Relaxed structures from a DFT study of Mn on Ga's site in InGaAs2 (P-4m2)

They can include metastable forms and reference structures, such as a clean host or a free molecule. Learned potentials proposed many of the starting structures, and made any amorphous part.

A periodic cell (As128Ga63In64Mn, charge -1, net moment 5 μB), relaxed in HSE06:
256
Lattice="-16.6389 0 11.8529 16.6389 0 11.8529 0 16.6389 -11.8529" pbc="T T T"
As 0.006 14.562 -10.253
Ga 2.079 14.527 -8.853
Ga -2.074 14.566 -8.889
As 2.079 16.569 -7.51
In 0 8.313 -5.921
In -4.157 12.48 -5.928
In 0.001 12.475 -5.922
In 4.158 12.475 -5.922
In 0.019 16.613 -5.937
In 4.139 16.613 -5.937
As 0.001 6.237 -4.323
As -4.161 10.4 -4.332
As -0.002 10.394 -4.327
As 4.16 10.394 -4.327
As -0.01 14.549 -4.32
As 4.168 14.549 -4.32
As -8.315 14.555 -4.337
As -4.159 14.56 -4.333
As 8.317 14.56 -4.333
Ga -6.24 10.399 -2.963
Ga -2.081 10.395 -2.96
Ga 2.079 10.392 -2.958
Ga 6.24 10.395 -2.96
Ga -10.392 14.557 -2.968
Ga -6.236 14.558 -2.966
Ga -2.082 14.551 -2.958
Ga 2.079 14.553 -2.965
Ga 6.241 14.551 -2.958
Ga 10.394 14.558 -2.966
Ga 2.079 6.225 -2.945
As -2.08 8.318 -1.593
As 2.079 8.315 -1.588
As -6.241 12.479 -1.594
As -2.085 12.474 -1.589
As 2.079 12.475 -1.592
As 6.244 12.474 -1.59
As -10.39 16.63 -1.606
In -0.027 0.02 0.011
In -0.027 4.139 0.011
In -8.318 8.323 0.004
In -4.16 8.316 0.002
In -0.001 8.311 0.009
In 4.16 8.311 0.009
In 8.318 8.316 0.002
In -12.479 12.488 0.009
In -8.321 12.483 0.002
In -4.163 12.476 0.004
In -0.002 12.479 0.001
In 4.16 12.479 0.001
In 8.321 12.476 0.004
In 12.479 12.483 0.002
As -4.204 2.08 1.591
As -0.07 2.08 1.585
As 4.229 2.08 1.584
As -8.322 6.238 1.594
As -4.16 6.237 1.596
As 0.006 6.237 1.6
As 4.152 6.237 1.6
As 8.318 6.238 1.595
As -12.481 10.397 1.595
As -8.321 10.402 1.598
As -4.16 10.397 1.598
As 0 10.402 1.595
As 4.158 10.402 1.595
As 8.318 10.397 1.598
As 12.479 10.402 1.598
As -12.487 14.562 1.6
As -8.321 14.561 1.595
As -4.159 14.561 1.594
As 0 14.563 1.593
As 4.158 14.563 1.593
As 8.317 14.561 1.594
As 12.479 14.561 1.596
Ga -2.113 2.08 2.927
Mn 2.079 2.08 2.964
Ga -6.24 6.236 2.961
Ga -2.074 6.233 2.963
Ga 6.232 6.233 2.963
Ga 2.079 6.272 3
Ga -10.404 10.4 2.966
Ga -6.24 10.399 2.963
Ga -2.077 10.399 2.966
Ga 2.079 10.425 2.967
Ga 6.235 10.399 2.966
Ga 10.399 10.4 2.963
Ga 14.562 10.4 2.966
Ga -10.407 14.566 2.963
Ga -6.241 14.563 2.961
Ga -2.078 14.562 2.963
Ga 2.079 14.571 2.964
Ga 6.237 14.562 2.963
Ga 10.399 14.563 2.961
As -2.078 0.007 4.327
As -6.243 4.159 4.332
As -2.078 4.153 4.327
As 2.079 4.23 4.342
As 6.236 4.153 4.327
As -10.402 8.318 4.333
As -6.238 8.319 4.329
As -2.078 8.319 4.331
As 6.237 8.319 4.331
As 10.396 8.319 4.329
As 2.079 8.363 4.336
As -14.56 12.435 4.336
As -10.402 12.48 4.331
As -6.243 12.48 4.329
As -2.079 12.481 4.332
As 2.079 12.499 4.334
As 6.237 12.481 4.332
As 10.401 12.48 4.329
As 14.561 12.48 4.331
In -8.319 -0.001 5.926
In -4.152 -0.001 5.918
In 8.31 -0.001 5.918
In -12.48 4.157 5.935
In -8.319 4.161 5.926
In -4.152 4.161 5.918
In 0.019 4.186 5.916
In 4.139 4.186 5.916
In 8.31 4.161 5.918
In 12.478 4.161 5.926
In -12.481 8.313 5.932
In -8.317 8.322 5.922
In -4.157 8.319 5.925
In 0.001 8.323 5.931
In 4.158 8.323 5.931
In 8.316 8.319 5.925
In 12.476 8.322 5.922
In -8.323 12.48 5.925
In -4.163 12.477 5.922
In 0 12.486 5.932
In 4.158 12.486 5.932
In 8.322 12.477 5.922
As -12.481 2.08 7.532
As -8.316 2.08 7.519
As -4.156 2.08 7.515
As 0.004 2.08 7.495
As 4.155 2.08 7.495
As 8.315 2.08 7.515
As 12.474 2.08 7.519
As -12.481 6.237 7.53
As -8.315 6.244 7.516
As -4.159 6.239 7.52
As -0.01 6.25 7.533
As 4.168 6.25 7.533
As 8.317 6.239 7.52
As 12.473 6.244 7.516
As -8.32 10.4 7.521
As -4.161 10.399 7.521
As -0.002 10.405 7.525
As 4.16 10.405 7.525
As 8.319 10.399 7.521
As -4.166 14.555 7.516
As 0.001 14.562 7.529
As 4.158 14.562 7.529
Ga -14.56 2.08 8.913
Ga -10.394 2.08 8.892
Ga -6.233 2.08 8.885
Ga -2.066 2.08 8.872
Ga 2.079 2.08 8.867
Ga 6.225 2.08 8.872
Ga 10.391 2.08 8.885
Ga 14.552 2.08 8.892
Ga -10.392 6.242 8.885
Ga -6.236 6.241 8.887
Ga -2.082 6.248 8.895
Ga 2.079 6.246 8.887
Ga 6.241 6.248 8.895
Ga 10.394 6.241 8.887
Ga 14.55 6.241 8.885
Ga -6.24 10.399 8.89
Ga -2.081 10.404 8.893
Ga 2.079 10.407 8.895
Ga 6.24 10.404 8.893
Ga -2.089 14.557 8.885
Ga 2.079 14.573 8.908
As 2.079 0.002 10.248
As -10.39 4.169 10.247
As 2.079 4.158 10.248
As 14.548 4.169 10.247
As -2.09 16.629 10.247
As -6.235 -0.001 10.254
As -2.078 0.002 10.25
As 6.236 0.002 10.25
As 10.393 -0.001 10.254
As -14.56 4.155 10.285
As -6.235 4.161 10.254
As -2.078 4.158 10.25
As 6.236 4.158 10.25
As 10.393 4.161 10.254
As -10.401 8.318 10.26
As -6.241 8.32 10.259
As -2.085 8.325 10.263
As 2.079 8.324 10.26
As 6.243 8.325 10.263
As 10.399 8.32 10.259
As -6.24 12.479 10.259
As -2.08 12.481 10.26
As 2.079 12.483 10.265
As 6.238 12.481 10.26
In -8.316 0.002 11.849
In -4.154 0.001 11.848
In 0.002 0.001 11.845
In 4.156 0.001 11.845
In 8.312 0.001 11.848
In 12.475 0.001 11.849
In -8.316 4.159 11.849
In -4.154 4.159 11.848
In 0.002 4.159 11.845
In 4.156 4.159 11.845
In 8.312 4.159 11.848
In 12.475 4.158 11.849
In -12.454 0.02 11.864
In -12.454 4.14 11.864
In -4.163 8.322 11.857
In -0.002 8.32 11.854
In 4.16 8.32 11.854
In -0.001 12.488 11.862
As -8.276 2.08 13.444
As -4.141 2.08 13.445
As 0.005 2.08 13.443
As 4.153 2.08 13.443
As 8.299 2.08 13.445
As -4.158 6.238 13.447
As 0 6.236 13.446
As 4.158 6.236 13.446
As 0 10.397 13.448
Ga -10.368 2.08 14.78
Ga -6.215 2.08 14.813
Ga -2.069 2.08 14.816
Ga 2.079 2.08 14.816
Ga 6.227 2.08 14.816
Ga 10.373 2.08 14.813
Ga -6.241 6.236 14.814
Ga -2.078 6.237 14.816
Ga 2.079 6.228 14.817
Ga 6.237 6.237 14.816
Ga 2.079 10.374 14.82
As -10.403 0.007 16.18
As -6.238 0.001 16.184
As -2.077 0.001 16.187
As 2.079 0.006 16.189
As 6.235 0.001 16.187
As 10.396 0.001 16.184
As -6.238 4.159 16.184
As -2.077 4.159 16.187
As 2.079 4.154 16.189
As 6.235 4.159 16.187
As -2.079 8.317 16.186
As 2.079 8.3 16.188
In -4.161 -0.001 17.779
In 0 0.003 17.788
In 4.159 0.003 17.788
In 0 4.157 17.788
As 0.001 2.08 19.385
As 2.079 0.004 22.138

A periodic cell (As128Ga63In64Mn, charge -1, net moment 5 μB), relaxed in DD-r2SCAN (8% exact exchange):
256
Lattice="-16.5781 0 11.8196 16.5781 0 11.8196 0 16.5781 -11.8196" pbc="T T T"
As 0.006 14.508 -10.22
Ga -2.066 14.513 -8.864
Ga 2.072 14.474 -8.828
As 2.071 16.513 -7.498
In 0 8.283 -5.905
In -4.142 12.434 -5.911
In 0.001 12.43 -5.905
In 4.142 12.43 -5.905
In 0.02 16.553 -5.922
In 4.123 16.553 -5.922
As 0.001 6.214 -4.308
As -4.145 10.362 -4.316
As -0.002 10.356 -4.312
As 4.145 10.356 -4.312
As -8.284 14.501 -4.321
As -4.144 14.506 -4.317
As -0.01 14.497 -4.305
As 4.153 14.497 -4.305
As 8.287 14.506 -4.317
Ga -6.217 10.361 -2.955
Ga -2.074 10.357 -2.952
Ga 6.217 10.357 -2.952
Ga -10.354 14.504 -2.959
Ga -6.213 14.505 -2.958
Ga -2.074 14.498 -2.95
Ga 2.072 14.5 -2.957
Ga 6.218 14.498 -2.95
Ga 10.356 14.505 -2.958
Ga 2.072 6.203 -2.936
Ga 2.072 10.354 -2.95
As -2.072 8.288 -1.592
As 2.072 8.285 -1.588
As -6.218 12.433 -1.593
As -2.078 12.428 -1.589
As 2.071 12.43 -1.592
As 6.221 12.428 -1.589
As -10.353 16.569 -1.605
In -0.025 0.021 0.013
In -0.025 4.123 0.013
In -8.287 8.292 0.005
In -4.144 8.286 0.002
In -0.001 8.28 0.009
In 4.144 8.28 0.009
In 8.287 8.286 0.002
In -12.434 12.442 0.009
In -8.291 12.437 0.002
In -4.148 12.431 0.004
In -0.002 12.433 0.001
In 4.145 12.433 0.001
In 8.291 12.431 0.005
In 12.434 12.437 0.002
As -4.189 2.072 1.59
As -0.066 2.072 1.589
As 4.209 2.072 1.589
As -8.292 6.215 1.594
As -4.144 6.214 1.595
As 0.006 6.214 1.599
As 4.137 6.214 1.599
As 8.287 6.214 1.595
As -12.435 10.359 1.594
As -8.29 10.363 1.597
As -4.144 10.359 1.597
As 0 10.364 1.594
As 4.143 10.364 1.594
As 8.288 10.359 1.597
As 12.434 10.364 1.597
As -12.441 14.508 1.599
As -8.291 14.508 1.595
As -4.143 14.508 1.594
As 0 14.509 1.592
As 4.143 14.509 1.592
As 8.286 14.508 1.594
As 12.434 14.508 1.595
Ga -2.104 2.072 2.919
Mn 2.071 2.072 2.955
Ga -6.217 6.213 2.952
Ga -2.066 6.21 2.955
Ga 2.072 6.248 2.991
Ga 6.209 6.21 2.955
Ga -10.366 10.362 2.958
Ga -6.217 10.361 2.955
Ga -2.069 10.361 2.958
Ga 2.072 10.386 2.959
Ga 6.213 10.361 2.958
Ga 10.361 10.361 2.955
Ga 14.509 10.362 2.958
Ga -10.369 14.513 2.955
Ga -6.218 14.509 2.952
Ga -2.071 14.508 2.955
Ga 2.072 14.518 2.956
Ga 6.214 14.508 2.955
Ga 10.361 14.509 2.952
As -2.07 0.007 4.311
As -6.22 4.144 4.316
As -2.07 4.138 4.311
As 6.213 4.138 4.311
As 2.071 4.209 4.322
As -10.364 8.287 4.317
As -6.215 8.288 4.313
As -2.071 8.288 4.316
As 2.071 8.333 4.32
As 6.214 8.288 4.316
As 10.358 8.288 4.313
As -14.507 12.39 4.32
As -10.364 12.435 4.316
As -6.22 12.434 4.313
As -2.071 12.436 4.317
As 6.214 12.435 4.317
As 10.363 12.434 4.313
As 14.508 12.435 4.316
As 2.072 12.453 4.319
In -8.289 -0.001 5.91
In -4.136 -0.001 5.902
In 8.279 -0.001 5.902
In -12.435 4.142 5.918
In -8.289 4.145 5.91
In -4.136 4.145 5.902
In 8.279 4.145 5.902
In 12.432 4.146 5.91
In 0.02 4.169 5.898
In 4.123 4.169 5.898
In -12.435 8.283 5.915
In -8.287 8.291 5.906
In -4.142 8.288 5.909
In 0.001 8.292 5.914
In 4.142 8.292 5.914
In 8.285 8.288 5.909
In 12.43 8.291 5.906
In -8.293 12.434 5.909
In -4.148 12.431 5.906
In 0 12.44 5.915
In 4.143 12.44 5.915
In 8.291 12.431 5.906
As -12.436 2.072 7.514
As -8.286 2.072 7.502
As -4.141 2.072 7.498
As 0.004 2.072 7.477
As 4.139 2.072 7.477
As 8.284 2.072 7.498
As 12.429 2.072 7.502
As -12.436 6.214 7.512
As -8.284 6.221 7.499
As -4.144 6.216 7.502
As -0.01 6.225 7.515
As 4.153 6.225 7.515
As 8.287 6.216 7.502
As 12.428 6.221 7.499
As -8.29 10.362 7.504
As -4.145 10.361 7.504
As -0.002 10.366 7.508
As 4.145 10.366 7.508
As 8.289 10.361 7.504
As -4.151 14.501 7.499
As 0.001 14.509 7.512
As 4.142 14.509 7.512
Ga -2.059 2.072 8.847
Ga 2.072 2.072 8.842
Ga 6.202 2.072 8.847
Ga -14.506 2.072 8.888
Ga -10.356 2.072 8.868
Ga -6.21 2.072 8.86
Ga 10.353 2.072 8.86
Ga 14.499 2.072 8.868
Ga -10.354 6.218 8.86
Ga -6.213 6.218 8.862
Ga -2.074 6.225 8.869
Ga 2.072 6.223 8.862
Ga 6.218 6.225 8.87
Ga 10.356 6.218 8.862
Ga 14.497 6.218 8.86
Ga -6.217 10.361 8.865
Ga -2.074 10.366 8.868
Ga 2.072 10.369 8.87
Ga 6.217 10.366 8.868
Ga -2.081 14.504 8.86
Ga 2.072 14.52 8.883
As -6.213 -0.001 10.222
As -2.07 0.002 10.218
As 2.071 0.002 10.216
As 6.213 0.001 10.218
As 10.356 -0.001 10.222
As -6.213 4.145 10.222
As -2.07 4.143 10.218
As 2.071 4.143 10.216
As 6.213 4.143 10.218
As 10.356 4.145 10.222
As -10.353 4.154 10.215
As 14.496 4.154 10.215
As -10.363 8.288 10.227
As -6.218 8.289 10.226
As -2.078 8.294 10.231
As 2.071 8.293 10.228
As 6.221 8.294 10.231
As 10.361 8.289 10.226
As -6.217 12.433 10.226
As -2.072 12.435 10.227
As 2.071 12.438 10.232
As 6.215 12.435 10.227
As -2.082 16.569 10.215
As -14.507 4.14 10.252
In -12.41 0.021 11.832
In -8.287 0.002 11.816
In -4.139 0.001 11.815
In 0.002 0.001 11.812
In 4.141 0.001 11.812
In 8.282 0.001 11.815
In 12.43 0.002 11.816
In -12.41 4.123 11.832
In -8.287 4.143 11.816
In -4.139 4.144 11.815
In 0.002 4.144 11.812
In 4.141 4.144 11.812
In 8.282 4.144 11.815
In 12.43 4.143 11.816
In -4.148 8.292 11.824
In -0.002 8.29 11.82
In 4.145 8.29 11.82
In -0.001 12.442 11.828
As -8.246 2.072 13.41
As -4.126 2.072 13.411
As 0.005 2.072 13.41
As 4.138 2.072 13.41
As 8.269 2.072 13.411
As -4.143 6.215 13.413
As 0 6.213 13.411
As 4.143 6.213 13.411
As 0 10.359 13.414
Ga -10.331 2.072 14.739
Ga -6.192 2.072 14.771
Ga -2.061 2.072 14.774
Ga 2.072 2.072 14.775
Ga 6.204 2.072 14.774
Ga 10.335 2.072 14.771
Ga -6.218 6.213 14.772
Ga -2.071 6.215 14.775
Ga 2.072 6.205 14.775
Ga 6.214 6.215 14.775
Ga 2.072 10.336 14.778
As -10.365 0.007 16.13
As -6.215 0.001 16.135
As -2.069 0.001 16.138
As 2.071 0.006 16.14
As 6.212 0.001 16.138
As 10.358 0.001 16.135
As -6.215 4.144 16.135
As -2.069 4.144 16.138
As 2.071 4.139 16.14
As 6.212 4.143 16.138
As -2.071 8.287 16.136
As 2.071 8.269 16.138
In -4.146 -0.001 17.729
In 0 0.003 17.738
In 4.143 0.003 17.738
In 0 4.142 17.738
As 0.001 2.072 19.334
As 2.072 0.004 22.072

A periodic cell (As128Ga63In64Mn, charge -1, net moment 5 μB), relaxed in r2SCAN:
256
Lattice="-16.6122 0 11.8448 16.6122 0 11.8448 0 16.6122 -11.8448" pbc="T T T"
As 0.006 14.539 -10.24
Ga -2.071 14.543 -8.883
Ga 2.076 14.507 -8.847
As 2.075 16.559 -7.524
In 0.001 8.299 -5.917
In -4.151 12.461 -5.924
In 0.001 12.456 -5.918
In 4.151 12.456 -5.918
In 0.023 16.589 -5.937
In 4.128 16.589 -5.938
As 0.001 6.226 -4.316
As -4.154 10.384 -4.325
As -0.001 10.377 -4.32
As 4.153 10.377 -4.32
As -8.302 14.532 -4.328
As -4.153 14.537 -4.326
As -0.009 14.529 -4.314
As 4.16 14.529 -4.315
As 8.304 14.536 -4.326
Ga -6.231 10.383 -2.962
Ga -2.078 10.378 -2.959
Ga 2.076 10.375 -2.956
Ga 6.23 10.378 -2.958
Ga -10.376 14.535 -2.964
Ga -6.226 14.536 -2.964
Ga -2.078 14.528 -2.958
Ga 2.076 14.53 -2.964
Ga 6.23 14.528 -2.958
Ga 10.378 14.535 -2.964
Ga 2.076 6.214 -2.942
As -2.077 8.304 -1.598
As 2.075 8.301 -1.592
As -6.231 12.459 -1.598
As -2.082 12.454 -1.594
As 2.076 12.455 -1.597
As 6.233 12.455 -1.594
As -10.376 16.604 -1.607
In -0.024 0.023 0.016
In -0.025 4.129 0.015
In -8.305 8.309 0.003
In -4.153 8.303 0.001
In -0.002 8.296 0.008
In 4.152 8.296 0.009
In 8.304 8.304 0.003
In -12.459 12.468 0.01
In -8.308 12.462 0.002
In -4.156 12.456 0.004
In -0.002 12.458 0
In 4.153 12.458 0
In 8.308 12.458 0.004
In 12.46 12.463 0.002
As -4.195 2.077 1.594
As -0.054 2.076 1.603
As 4.205 2.076 1.603
As -8.309 6.228 1.597
As -4.153 6.227 1.598
As 0.005 6.226 1.604
As 4.145 6.226 1.604
As 8.304 6.228 1.6
As -12.46 10.38 1.599
As -8.308 10.384 1.602
As -4.153 10.38 1.601
As 0 10.384 1.598
As 4.151 10.385 1.599
As 8.304 10.382 1.602
As 12.46 10.385 1.602
As -12.466 14.538 1.605
As -8.308 14.538 1.6
As -4.151 14.537 1.598
As 0.001 14.539 1.596
As 4.152 14.54 1.595
As 8.303 14.539 1.597
As 12.46 14.539 1.599
Ga -2.106 2.077 2.925
Mn 2.075 2.076 2.962
Ga -6.23 6.226 2.958
Ga -2.071 6.223 2.961
Ga 6.221 6.223 2.962
Ga 2.075 6.257 2.998
Ga -10.386 10.383 2.965
Ga -6.23 10.382 2.961
Ga -2.074 10.382 2.964
Ga 2.075 10.406 2.965
Ga 6.225 10.383 2.964
Ga 10.382 10.384 2.961
Ga 14.539 10.383 2.965
Ga -10.39 14.542 2.962
Ga -6.23 14.539 2.959
Ga -2.074 14.537 2.961
Ga 2.076 14.547 2.961
Ga 6.227 14.539 2.961
Ga 10.382 14.541 2.958
As -2.074 0.007 4.319
As -2.075 4.147 4.319
As 6.225 4.147 4.319
As -6.233 4.153 4.324
As 2.075 4.206 4.32
As -10.385 8.304 4.326
As -6.228 8.305 4.321
As -2.076 8.305 4.324
As 2.075 8.347 4.328
As 6.226 8.306 4.323
As 10.38 8.306 4.321
As -14.536 12.418 4.329
As -10.385 12.46 4.324
As -6.232 12.459 4.321
As -2.075 12.46 4.325
As 2.076 12.478 4.326
As 6.227 12.462 4.324
As 10.384 12.461 4.321
As 14.537 12.461 4.324
In -8.306 0 5.923
In -4.145 0 5.914
In -12.46 4.15 5.931
In -8.306 4.154 5.923
In -4.145 4.154 5.915
In 0.022 4.176 5.907
In 4.128 4.176 5.907
In 8.295 4.154 5.913
In 12.458 4.154 5.921
In -12.46 8.299 5.928
In -8.304 8.308 5.92
In -4.151 8.305 5.922
In 0 8.308 5.927
In 4.15 8.309 5.926
In 8.302 8.306 5.92
In 12.456 8.309 5.918
In -8.309 12.459 5.922
In -4.156 12.456 5.919
In 0 12.465 5.928
In 4.151 12.466 5.928
In 8.308 12.458 5.918
In -4.154 16.611 5.922
As -12.461 2.076 7.532
As -8.303 2.077 7.52
As -4.15 2.077 7.515
As 0.004 2.076 7.494
As 4.147 2.077 7.493
As 8.301 2.077 7.513
As 12.455 2.076 7.518
As -12.461 6.226 7.53
As -8.302 6.234 7.518
As -4.153 6.229 7.521
As -0.01 6.236 7.531
As 4.16 6.237 7.53
As 8.303 6.23 7.518
As 12.453 6.234 7.515
As -8.306 10.383 7.522
As -4.154 10.382 7.522
As -0.002 10.387 7.525
As 4.153 10.388 7.525
As 8.305 10.383 7.52
As -4.158 14.531 7.517
As 0.002 14.538 7.529
As 4.151 14.539 7.53
Ga -14.536 2.076 8.907
Ga -10.378 2.077 8.888
Ga -6.223 2.077 8.88
Ga -2.063 2.077 8.865
Ga 2.076 2.076 8.861
Ga 6.215 2.077 8.863
Ga 10.375 2.077 8.877
Ga 14.53 2.076 8.886
Ga -10.376 6.23 8.882
Ga -6.226 6.231 8.883
Ga -2.078 6.237 8.888
Ga 2.075 6.235 8.881
Ga 6.229 6.238 8.886
Ga 10.377 6.231 8.879
Ga 14.527 6.23 8.879
Ga -6.23 10.383 8.885
Ga -2.078 10.387 8.887
Ga 2.076 10.39 8.889
Ga 6.229 10.387 8.886
Ga -2.084 14.534 8.88
Ga 2.076 14.55 8.903
As -6.226 -0.001 10.244
As -2.074 0.002 10.239
As 2.076 0.002 10.236
As 6.226 0.002 10.237
As 10.378 0 10.242
As -10.377 4.161 10.239
As -6.226 4.154 10.245
As -2.074 4.151 10.239
As 2.076 4.151 10.236
As 6.226 4.152 10.237
As 10.377 4.154 10.241
As 14.528 4.161 10.236
As -10.385 8.305 10.249
As -6.231 8.307 10.248
As 2.076 8.31 10.249
As 10.382 8.307 10.246
As -6.229 12.46 10.247
As -2.076 12.461 10.249
As 6.228 12.461 10.249
As -2.084 16.604 10.237
As -14.537 4.147 10.274
As -2.081 8.311 10.252
As 6.233 8.311 10.25
As 2.076 12.463 10.254
In -8.304 0.002 11.842
In -4.147 0.001 11.84
In 0.002 0 11.837
In 4.15 0.001 11.836
In 8.3 0.002 11.839
In 12.456 0.002 11.84
In -8.305 4.152 11.842
In -4.147 4.152 11.841
In 0.002 4.152 11.837
In 4.15 4.153 11.836
In 8.299 4.153 11.838
In 12.455 4.152 11.84
In -0.001 8.307 11.846
In 4.154 8.307 11.845
In -12.437 0.023 11.861
In -12.438 4.129 11.861
In -4.156 8.309 11.85
In -0.001 12.468 11.855
As -8.266 2.077 13.44
As -4.134 2.076 13.442
As 0.006 2.076 13.439
As 4.147 2.077 13.438
As 8.287 2.078 13.44
As -4.152 6.228 13.444
As 0.001 6.225 13.442
As 4.152 6.226 13.441
As 0.001 10.38 13.444
Ga -10.356 2.076 14.771
Ga -6.206 2.076 14.803
Ga -2.065 2.076 14.806
Ga 2.077 2.076 14.806
Ga 6.218 2.077 14.806
Ga 10.358 2.078 14.802
Ga -6.231 6.226 14.804
Ga -2.074 6.227 14.807
Ga 2.077 6.217 14.807
Ga 6.227 6.227 14.806
Ga 2.076 10.358 14.811
As -10.387 0.006 16.164
As -6.228 0 16.169
As -2.073 0 16.171
As 2.077 0.005 16.173
As 6.226 0.002 16.171
As 10.38 0.002 16.169
As 2.077 4.147 16.173
As -6.228 4.152 16.168
As -2.073 4.151 16.171
As 6.226 4.152 16.172
As -2.075 8.304 16.17
As 2.077 8.286 16.172
In -8.316 -0.001 17.758
In 0.001 0.001 17.775
In 4.152 0.002 17.776
In 0.001 4.15 17.775
As 0.002 2.076 19.376
As 2.076 0.004 22.12
